Relaxed surfaces of GdLuCsRbO4 (P2/m)

Miller indices refer to the conventional cell with roughly a = 6.0 Å, b = 3.5 Å, c = 7.0 Å, beta = 106.8°. A slab's termination, or an adsorbate's site, needn't be the most stable one. Unless it was free, the lattice is the bulk crystal's, which may come from another functional.

A (001) slab (4 Cs, 4 Gd, 4 Lu, 16 O and 4 Rb atoms), relaxed in r2SCAN+rVV10:
32
Lattice="6.9591 0 0 -3.4748 6.0295 0 0 0 29.6702" pbc="T T F"
Cs -0.01 2.329 8.405
Rb 3.483 2.087 8.567
O 1.777 1.083 10.329
O 5.194 1.126 10.33
O 3.519 3.931 10.447
O -0.028 3.999 10.461
Gd 3.484 6.02 11.387
Lu 0.006 6.02 11.46
Lu -1.734 3.033 11.59
Gd 1.739 3.039 11.609
O -1.688 5.054 12.592
O 1.696 5.117 12.622
O 3.541 1.946 12.665
O -0.057 2.008 12.699
Cs 1.74 0.986 14.808
Rb 5.224 0.981 14.768
Rb 0.002 4.042 14.902
Cs 3.486 4.038 14.863
O -1.676 3.015 16.971
O 1.685 3.077 17.005
O 0.055 5.936 17.049
O 3.439 5.999 17.078
Lu 0.001 1.99 18.081
Gd 3.486 1.984 18.061
Lu 1.745 5.033 18.211
Gd -1.732 5.032 18.283
O 5.254 1.024 19.209
O 1.707 1.092 19.223
O 0.032 3.897 19.34
O 3.449 3.94 19.341
Rb 1.743 2.936 21.103
Cs 5.236 2.695 21.266

A (001) slab (4 Cs, 4 Gd, 4 Lu, 16 O and 4 Rb atoms), relaxed in r2SCAN+rVV10 with the first 12 atoms held:
32
Lattice="6.9591 0 0 -3.4748 6.0295 0 0 0 27.4978" pbc="T T F"
Cs 1.742 1.004 12.663
Rb 5.221 1.004 12.663
Rb 0.004 4.019 12.663
Cs 3.484 4.019 12.663
O -1.686 2.985 14.835
O 0.057 6 14.835
O 6.917 0.024 14.866
O 1.7 3.039 14.866
Lu 0.004 2.008 15.985
Gd 3.484 2.008 15.985
Gd -1.733 5.023 15.985
Lu 1.746 5.023 15.985
O 1.819 0.959 8.554
O 5.174 1.032 8.576
O -0.043 4.046 8.576
O 3.562 3.974 8.554
Gd 1.765 3.002 9.335
Gd -3.452 6.016 9.335
Lu -1.727 3.009 9.448
Lu 0.015 6.023 9.448
O -0.04 2.034 10.691
O 3.541 1.975 10.696
O -1.676 4.99 10.696
O 1.702 5.049 10.691
O 1.702 1.027 17.216
O 5.256 0.984 17.232
O 0.039 3.999 17.232
O 3.444 4.042 17.216
Rb 1.753 3.009 19.075
Rb -3.464 6.023 19.075
Cs -1.711 3 19.342
Cs 0.031 6.014 19.342

A (111) slab (8 Cs, 8 Gd, 8 Lu, 32 O and 8 Rb atoms), relaxed in r2SCAN+rVV10:
64
Lattice="6.9591 0 0 0.0011 15.5342 0 0 0 24.7224" pbc="T T F"
Cs 5.237 2.287 7.849
Cs 5.238 10.054 7.849
Rb 1.775 2.229 8.307
Rb 1.776 9.996 8.307
O 3.439 4.748 8.424
O 0.061 4.79 8.362
O 3.44 12.515 8.424
O 0.062 12.557 8.362
Gd 5.211 6.141 8.623
Gd 5.212 13.908 8.623
Lu 1.762 6.139 8.718
Lu 1.763 13.906 8.718
O 0.06 7.697 8.754
O 3.441 7.705 8.797
O 0.061 15.464 8.754
O 3.442 15.472 8.797
O 1.793 6.297 10.815
O 5.175 6.303 10.812
O 1.793 14.064 10.815
O 5.176 14.07 10.812
Gd 6.95 0.066 11.047
Cs 6.938 3.81 11.046
Gd 6.95 7.834 11.047
Cs 6.938 11.577 11.046
Lu 3.493 0.063 11.053
Rb 3.493 3.817 11.083
Lu 3.494 7.83 11.053
Rb 3.493 11.584 11.083
O 1.801 1.49 11.316
O 1.802 9.257 11.316
O 5.166 1.499 11.376
O 5.166 9.266 11.376
O 3.536 0.062 13.346
O 3.536 7.829 13.346
O 6.9 0.071 13.406
O 6.901 7.838 13.406
Rb 5.209 5.511 13.639
Rb 5.21 13.278 13.639
Gd 1.752 1.494 13.675
Lu 5.208 1.498 13.669
Cs 1.764 5.518 13.676
Gd 1.752 9.261 13.675
Lu 5.208 9.265 13.669
Cs 1.765 13.285 13.676
O 3.526 3.025 13.91
O 6.909 3.031 13.908
O 3.527 10.792 13.91
O 6.91 10.798 13.908
O 5.261 1.623 15.925
O 5.261 9.39 15.925
O 1.682 1.631 15.968
Lu 6.94 3.189 16.004
O 1.683 9.398 15.968
Lu 6.94 10.956 16.004
Gd 3.491 3.187 16.1
Gd 3.491 10.954 16.1
O 5.263 4.58 16.299
O 5.263 12.347 16.299
O 1.681 4.538 16.36
Rb 6.927 7.099 16.415
O 1.682 12.305 16.36
Rb 6.927 14.866 16.415
Cs 3.465 7.041 16.873
Cs 3.465 14.808 16.873

A (10-1) slab (4 Cs, 4 Gd, 4 Lu, 16 O and 4 Rb atoms), relaxed in r2SCAN+rVV10 with the first 16 atoms held:
32
Lattice="6.9639 0 0 -3.482 7.7633 0 0 0 24.6664" pbc="T T F"
O 1.741 1.533 10.692
O 5.223 1.533 10.692
Gd 0 0 11.005
Gd 3.482 0 11.005
Rb 0 3.882 11.005
Rb 3.482 3.882 11.005
O -1.741 6.23 11.319
O 1.741 6.23 11.319
O 0 7.656 13.348
O 3.482 7.656 13.348
Cs 1.741 2.324 13.584
Cs 5.223 2.324 13.584
Lu -1.741 6.206 13.584
Lu 1.741 6.206 13.584
O 0 4.755 13.821
O 3.482 4.755 13.821
Cs -1.741 5.529 7.944
Cs 1.741 5.529 7.944
O 0 3.013 8.348
O 3.482 3.013 8.348
Lu 1.741 1.675 8.601
Lu 5.223 1.675 8.601
O 0 0.165 8.675
O 3.482 0.165 8.675
O -1.741 6.181 15.838
O 1.741 6.181 15.838
Gd 0 4.604 16.035
Gd 3.482 4.604 16.035
O 1.741 3.193 16.288
O 5.223 3.193 16.288
Rb 0 0.665 16.371
Rb 3.482 0.665 16.371

A (110) slab (8 Cs, 8 Gd, 8 Lu, 32 O and 8 Rb atoms), relaxed in r2SCAN+rVV10:
64
Lattice="6.9591 0 0 3.4759 13.4418 0 0 0 28.3031" pbc="T T F"
Cs 1.712 4.928 7.394
Rb 3.511 11.842 7.424
O 3.46 6.549 8.896
O 5.116 13.222 8.941
O 8.836 13.262 8.911
O 6.976 6.466 8.963
Gd 3.486 0.776 9.735
Lu 5.236 7.492 9.833
Gd 8.68 7.629 9.817
Lu 6.989 0.884 9.91
O 5.266 2.171 10.54
O 3.576 8.916 10.511
O 1.727 2.189 10.552
O 6.869 8.883 10.58
Cs 3.503 4.421 10.866
Rb 5.235 11.129 10.934
Cs 8.683 11.159 10.891
Rb 6.967 4.433 10.974
O 3.439 0.07 11.828
O 5.266 6.785 11.829
O 0.064 0.092 11.859
O 8.656 6.82 11.861
Lu 1.765 1.391 12.68
Gd 5.208 1.383 12.687
Gd 3.487 8.111 12.675
Lu 6.961 8.106 12.691
O 7.026 2.629 13.447
O 3.433 2.613 13.522
O 5.277 9.344 13.465
O 8.651 9.337 13.504
Rb 1.75 4.948 14.142
Cs 3.487 11.667 14.144
Cs 5.221 4.938 14.153
Rb 6.958 11.657 14.156
O 1.799 0.55 14.776
O 3.431 7.26 14.833
O 7.016 7.267 14.794
O 5.166 0.534 14.851
Lu 3.467 1.772 15.618
Gd 6.983 1.779 15.611
Gd 5.221 8.493 15.623
Lu 8.706 8.498 15.607
O 5.169 3.071 16.438
O 7.012 9.784 16.437
O 1.793 3.093 16.469
O 3.442 9.819 16.469
Rb 8.7 12.171 17.323
Cs 6.984 5.445 17.406
Rb 3.473 5.475 17.363
Cs 5.206 12.184 17.431
O 3.505 0.974 17.745
O 8.798 7.722 17.718
O 6.925 0.992 17.757
O 5.132 7.688 17.788
Lu 5.203 2.279 18.387
Gd 6.987 8.976 18.481
Lu 3.472 9.113 18.465
Gd 1.746 2.387 18.562
O 8.691 10.138 19.335
O 6.831 3.342 19.386
O 3.592 3.383 19.356
O 5.248 10.056 19.401
Rb 5.197 4.764 20.872
Cs 6.996 11.678 20.903
